Relaxed surfaces of PtSiP (P21/c)

Miller indices refer to the conventional cell with roughly a = 5.8 Å, b = 5.8 Å, c = 6.0 Å, beta = 111.0°. A slab's termination, or an adsorbate's site, needn't be the most stable one. Unless it was free, the lattice is the bulk crystal's, which may come from another functional.

A (100) slab (8 P, 8 Pt and 8 Si atoms), relaxed in r2SCAN:
24
Lattice="5.9552 0 0 0 6.0339 0 0 0 23.242" pbc="T T F"
P 3.675 1.865 7.218
P 5.257 4.882 7.218
Pt 5.915 1.038 7.721
Pt 3.017 4.055 7.721
Si 2.22 0.308 7.921
Si 0.758 3.325 7.921
Si 5.215 0.195 9.804
Si 3.718 3.212 9.804
Pt 5.95 2.483 10.209
Pt 2.982 5.499 10.209
P 2.263 1.748 10.741
P 0.714 4.765 10.741
P 5.241 2.464 12.501
P 3.692 5.481 12.501
Pt 2.973 1.729 13.033
Pt 0.005 4.746 13.033
Si 0.741 1 13.437
Si 2.237 4.017 13.437
Si 3.736 0.887 15.321
Si 5.197 3.904 15.321
Pt 0.04 0.157 15.521
Pt 2.938 3.174 15.521
P 0.698 2.347 16.024
P 2.28 5.364 16.024

A (001) slab (8 P, 8 Pt and 8 Si atoms), relaxed in r2SCAN with the first 12 atoms held:
24
Lattice="5.9203 0 0 0 5.9552 0 0 0 23.7747" pbc="T T F"
P 2.15 0.714 9.864
Si 4.967 2.234 10.167
Pt 1.356 2.982 10.31
Pt 4.32 0.004 10.711
Si 0.709 5.212 10.854
P 3.526 3.692 11.158
P 0.917 2.264 12.617
Si 3.734 0.744 12.921
Pt 0.123 5.951 13.064
Pt 3.087 2.974 13.465
Si 5.397 3.721 13.608
P 2.293 5.241 13.911
P 3.419 2.25 7.288
Si 0.362 0.766 7.597
Pt 2.572 0.057 7.688
Pt 5.492 2.936 8.004
Si 1.858 3.761 7.961
P 4.756 5.216 8.252
P 5.607 0.739 15.523
Si 2.585 2.194 15.813
Pt 4.872 3.019 15.771
Pt 1.871 5.898 16.086
Si 4.081 5.19 16.178
P 1.024 3.705 16.487

A (20-1) slab (16 P, 16 Pt and 16 Si atoms), relaxed in r2SCAN:
48
Lattice="5.9552 0 0 0 11.0584 0 0 0 27.7066" pbc="T T F"
P 3.593 2.075 7.161
Pt 5.86 1.411 8.103
Si 2.184 0.989 8.572
P 5.258 10.283 8.565
Si 3.78 3.473 8.832
Pt 3.038 9.991 9.538
Pt 5.905 3.866 9.657
P 3.658 7.804 10.028
Si 0.754 9.459 10.027
Si 5.288 1.727 10.302
P 2.18 3.768 10.323
Pt 3.017 1.461 10.981
Pt 5.892 7.37 10.952
P 5.258 5.169 11.474
Si 2.211 6.919 11.491
Si 3.755 10.341 11.725
P 0.793 1.072 11.864
Pt 2.985 4.792 12.346
Pt 0.023 9.912 12.455
P 3.711 2.566 13.017
Si 0.738 4.343 13.056
Si 5.231 7.774 13.174
P 2.287 9.531 13.249
Pt 2.996 7.286 13.846
Pt 0.018 2.199 13.861
Si 2.253 1.711 14.533
P 5.265 11.012 14.458
Si 3.715 5.141 14.65
P 0.733 6.919 14.689
Pt 3.001 10.632 15.252
Pt 0.008 4.692 15.361
P 3.771 8.413 15.843
Si 0.778 10.202 15.982
Si 5.189 2.566 16.215
P 2.28 4.315 16.232
Pt 0.039 8.024 16.726
Pt 2.914 2.114 16.754
P 5.158 5.717 17.383
Si 2.311 7.758 17.404
Si 3.732 0.026 17.68
P 0.681 1.681 17.679
Pt 2.927 5.619 18.049
Pt 0.06 10.553 18.168
Si 0.802 6.012 18.874
Si 5.162 8.496 19.134
P 2.281 10.26 19.141
Pt 2.882 8.074 19.603
P 0.616 7.41 20.545
